Relaxed surfaces of Mn7O8 (Fm-3m)

Miller indices refer to the conventional cell with roughly a = 8.7 Å. A slab's termination, or an adsorbate's site, needn't be the most stable one. Unless it was free, the lattice is the bulk crystal's, which may come from another functional.

A (100) slab (21 Mn and 24 O atoms, net moment 9 μB), relaxed in r2SCAN with the first 15 atoms held:
45
Lattice="6.1428 0 0 0 6.2122 0 0 0 25.4675" pbc="T T F"
Mn 3.002 0 11.515
O 1.644 1.744 11.508
O 4.36 1.744 11.523
Mn 3.002 3.106 11.515
Mn 6.073 3.106 11.515
O 1.644 4.468 11.508
O 4.36 4.468 11.523
O 2.982 3.106 13.439
O 2.939 0 13.679
Mn 1.431 1.553 13.699
Mn 4.503 1.553 13.699
O 6.067 3.106 13.72
Mn 1.431 4.659 13.699
Mn 4.503 4.659 13.699
O 6.023 0 13.96
Mn 3.178 0 7.218
Mn 0.038 3.106 7.199
Mn 0.073 0 7.284
O 4.878 1.353 7.259
O 4.878 4.86 7.259
O 1.439 1.364 7.394
O 1.439 4.848 7.394
O 3.154 0 9.409
Mn 1.524 1.527 9.394
Mn 4.658 1.524 9.362
O 6.088 3.106 9.375
Mn 1.524 4.685 9.394
Mn 4.658 4.688 9.362
O 0.172 0 9.497
O 2.929 3.106 9.602
Mn 2.931 0 15.88
Mn 6.006 0 15.898
O 1.218 1.363 15.874
O 4.649 1.361 15.867
Mn 6.014 3.106 15.885
O 1.218 4.849 15.874
O 4.649 4.851 15.867
O 6.002 0 17.832
O 2.92 0 18.048
Mn 1.409 1.615 18.004
Mn 4.342 1.607 17.98
O 5.924 3.106 18.017
Mn 1.409 4.597 18.004
Mn 4.342 4.605 17.98
O 2.863 3.106 18.21

A (211) slab (42 Mn and 48 O atoms, net moment 26 μB), relaxed in r2SCAN:
90
Lattice="6.2122 0 0 0 15.1885 0 0 0 24.8788" pbc="T T F"
O 1.491 9.08 7.285
O 4.528 9.07 7.337
Mn 5.062 5.008 7.688
Mn 6.113 9.994 7.934
Mn 4.421 12.99 7.865
O 3.278 14.489 7.91
Mn 2.984 10.054 7.988
Mn 2.767 2.639 8.265
O 4.586 3.287 8.319
O 3.459 6.292 8.269
O 6.15 6.485 8.269
O 6.164 13.881 8.268
Mn 1.733 7.406 8.387
O 4.56 11.171 8.579
O 1.378 10.993 8.805
Mn 1.617 14.962 8.849
Mn 4.701 7.662 8.93
Mn 4.755 0.129 8.988
O 1.71 4.07 9.061
O 3.083 8.714 9.716
O 5.897 8.879 9.712
O 2.985 1.322 9.809
Mn 3.126 5.143 9.841
Mn 0.369 12.562 9.759
O 0.015 1.112 9.992
Mn 0.197 5.328 9.983
Mn 4.735 2.604 10.457
Mn 1.358 9.787 10.641
Mn 4.512 10.229 10.616
O 4.547 6.142 10.658
Mn 1.578 2.559 10.784
O 1.69 6.346 10.755
O 1.419 14.051 10.808
O 4.801 14.115 10.824
O 3.203 3.895 11.292
O 0.017 3.798 11.469
O 6.203 11.373 11.469
Mn 3.097 0.032 11.596
Mn 3.139 7.591 11.575
Mn 6.195 15.168 11.571
O 3.088 11.243 11.752
O 4.846 1.12 12.329
O 1.335 1.088 12.362
Mn 4.682 4.982 12.436
Mn 1.576 5.125 12.443
Mn 4.66 12.672 12.388
O 1.74 8.987 12.55
O 4.441 9.019 12.517
Mn 1.554 12.624 12.491
O 6.195 14.053 13.127
Mn 0.032 2.516 13.304
Mn 3.089 10.128 13.308
Mn 6.203 10.075 13.282
O 3.123 6.309 13.41
O 3.097 13.922 13.41
O 0.097 6.212 13.587
O 4.796 3.761 14.124
Mn 4.685 7.548 14.095
O 1.695 11.181 14.054
O 4.526 11.244 14.071
Mn 4.464 0.32 14.238
O 1.44 3.965 14.221
Mn 1.406 15.067 14.263
Mn 1.629 7.503 14.422
Mn 3.303 4.779 14.896
O 3.121 8.995 14.887
Mn 0.02 4.964 15.037
O 6.091 8.784 15.069
Mn 3.475 12.733 15.12
O 2.791 1.228 15.167
O 6.189 1.392 15.163
O 4.816 6.036 15.818
Mn 1.595 2.444 15.949
Mn 1.649 9.978 15.891
Mn 4.723 10.333 16.029
O 4.484 14.303 16.074
O 1.454 14.124 16.3
Mn 4.839 2.701 16.492
O 3.043 3.622 16.61
O 0.353 3.815 16.61
O 1.48 6.82 16.56
Mn 5.873 7.468 16.613
O 3.058 11.415 16.61
Mn 3.007 0.112 16.944
Mn 6.09 0.053 16.891
O 0.172 10.806 16.968
Mn 1.315 12.305 17.014
Mn 1.956 5.099 17.19
O 1.422 1.036 17.541
O 4.597 1.027 17.594

A (210) slab (42 Mn and 48 O atoms, net moment 20 μB), relaxed in r2SCAN with the first 32 atoms held:
90
Lattice="8.7364 0 0 4.3192 9.8113 0 0 0 25.3122" pbc="T T F"
O 8.652 2.791 10.394
O 8.624 9.541 11.029
Mn 4.27 4.873 11.138
Mn 8.638 4.873 11.138
O 10.803 4.864 11.111
Mn 6.43 9.778 11.138
Mn 10.798 9.778 11.138
O 8.652 0.204 11.247
O 6.474 4.881 11.165
O 8.624 6.954 11.882
O 1.825 1.926 12.121
O 6.715 1.919 12.1
Mn 8.638 1.923 12.11
Mn 6.43 6.828 12.11
Mn 10.798 6.828 12.11
O 4.235 6.703 12.339
O 8.624 3.641 12.973
Mn 2.062 3.878 13.083
Mn 6.43 3.878 13.083
Mn 4.221 8.784 13.083
O 6.385 8.775 13.055
Mn 8.589 8.784 13.083
O 10.793 8.793 13.11
O 4.235 4.115 13.192
O 8.624 1.054 13.826
O 11.034 5.83 14.044
Mn 2.062 0.928 14.055
Mn 6.43 0.928 14.055
Mn 4.221 5.834 14.055
O 6.145 5.837 14.065
O 4.235 0.803 14.283
O 4.207 7.553 14.918
O 8.921 1.885 7.248
Mn 2.074 2.17 7.259
O 4.051 2.201 7.335
O 6.574 7.134 7.401
Mn 8.825 7.069 7.393
O 10.881 7.114 7.386
Mn 7.188 2.491 7.467
Mn 4.406 6.941 7.479
Mn 4.224 3.838 8.224
O 6.156 3.88 8.25
O 2.329 3.902 8.341
O 4.543 8.781 8.271
Mn 6.449 8.774 8.357
Mn 11.139 8.814 8.402
O 8.426 8.773 8.484
O 6.558 0.925 9.015
Mn 4.38 1.048 9.037
O 4.302 5.625 9.013
Mn 8.761 0.947 9.127
Mn 6.518 5.774 9.086
Mn 10.797 5.798 9.084
O 2.166 0.754 9.151
O 8.651 6.127 9.273
Mn 2.167 2.913 10.223
O 4.296 2.903 10.17
Mn 6.383 2.889 10.24
O 6.702 7.777 10.239
Mn 8.606 7.847 10.206
O 10.529 7.866 10.185
Mn 8.572 2.796 14.986
O 2.044 2.921 15.013
Mn 4.232 2.901 15.033
O 6.402 2.907 14.988
Mn 6.432 7.702 14.953
Mn 10.711 7.764 14.953
O 8.56 8.069 15.068
O 4.207 5.012 15.83
O 6.17 0.015 16.012
Mn 8.567 9.78 16.039
Mn 10.66 4.829 16.062
O 6.62 9.803 16.063
Mn 6.358 4.89 16.256
O 8.496 5.124 16.349
O 4.218 1.662 16.799
O 10.504 6.842 16.83
O 8.63 1.97 16.905
Mn 3.916 6.676 16.936
Mn 8.528 6.932 16.921
O 6.598 6.973 16.94
Mn 6.361 1.928 16.974
Mn 2.111 1.978 17.017
Mn 5.687 8.751 17.474
O 8.726 8.711 17.632
Mn 8.609 3.663 17.742
O 1.707 3.759 17.813
Mn 10.754 8.702 17.813
O 6.763 3.663 17.861
O 3.919 8.303 18.017

A (311) slab (28 Mn and 32 O atoms, net moment 15 μB), relaxed in r2SCAN with the first 23 atoms held:
60
Lattice="6.2122 0 0 -3.1061 10.2601 0 0 0 24.541" pbc="T T F"
O 3.106 9.423 10.604
O 0 9.282 10.803
O 1.362 4.333 10.902
O 4.85 4.333 10.902
Mn 1.553 0.428 11.487
Mn 4.659 0.428 11.487
Mn 0 5.558 11.487
Mn 3.106 5.558 11.487
O -1.362 6.784 12.072
O 1.362 6.784 12.072
O 0 1.835 12.171
O 3.106 1.693 12.37
Mn 1.553 3.208 12.794
Mn 4.659 3.208 12.794
Mn 0 8.338 12.794
O 0 4.722 13.219
O 3.106 4.58 13.418
O -1.362 9.892 13.517
O 1.362 9.892 13.517
Mn 0 0.857 14.102
Mn 3.106 0.857 14.102
Mn -1.553 5.987 14.102
Mn 1.553 5.987 14.102
O 0 1.2 7.311
Mn 3.106 7.766 7.645
Mn 1.512 2.44 7.755
Mn 4.701 2.44 7.755
O 3.106 3.629 8.057
O 0 3.818 8.305
O -1.745 9.087 8.316
O 1.745 9.087 8.316
Mn 0 0.073 8.828
Mn 1.584 5.027 8.905
Mn 4.628 5.027 8.905
Mn 0 10.121 8.85
O 3.106 6.481 9.371
O 1.414 1.229 9.504
O 4.798 1.229 9.504
O 0 6.39 9.717
Mn -1.562 7.907 10.218
Mn 1.562 7.907 10.218
Mn 0 2.756 10.26
O 1.75 2.081 14.662
O 4.462 2.081 14.662
O 0 7.38 14.65
O 3.106 7.491 14.742
Mn -1.581 8.726 15.428
Mn 1.581 8.726 15.428
Mn 3.106 3.651 15.703
O 0 10.141 15.774
O 0 0.14 16.112
O 1.666 5.284 16.091
O 4.546 5.284 16.091
Mn 0 6.38 16.621
Mn 1.614 1.197 16.67
Mn 4.598 1.197 16.67
Mn 3.106 6.504 16.665
O -1.489 7.536 17.065
O 1.489 7.536 17.065
O 3.106 2.279 17.224
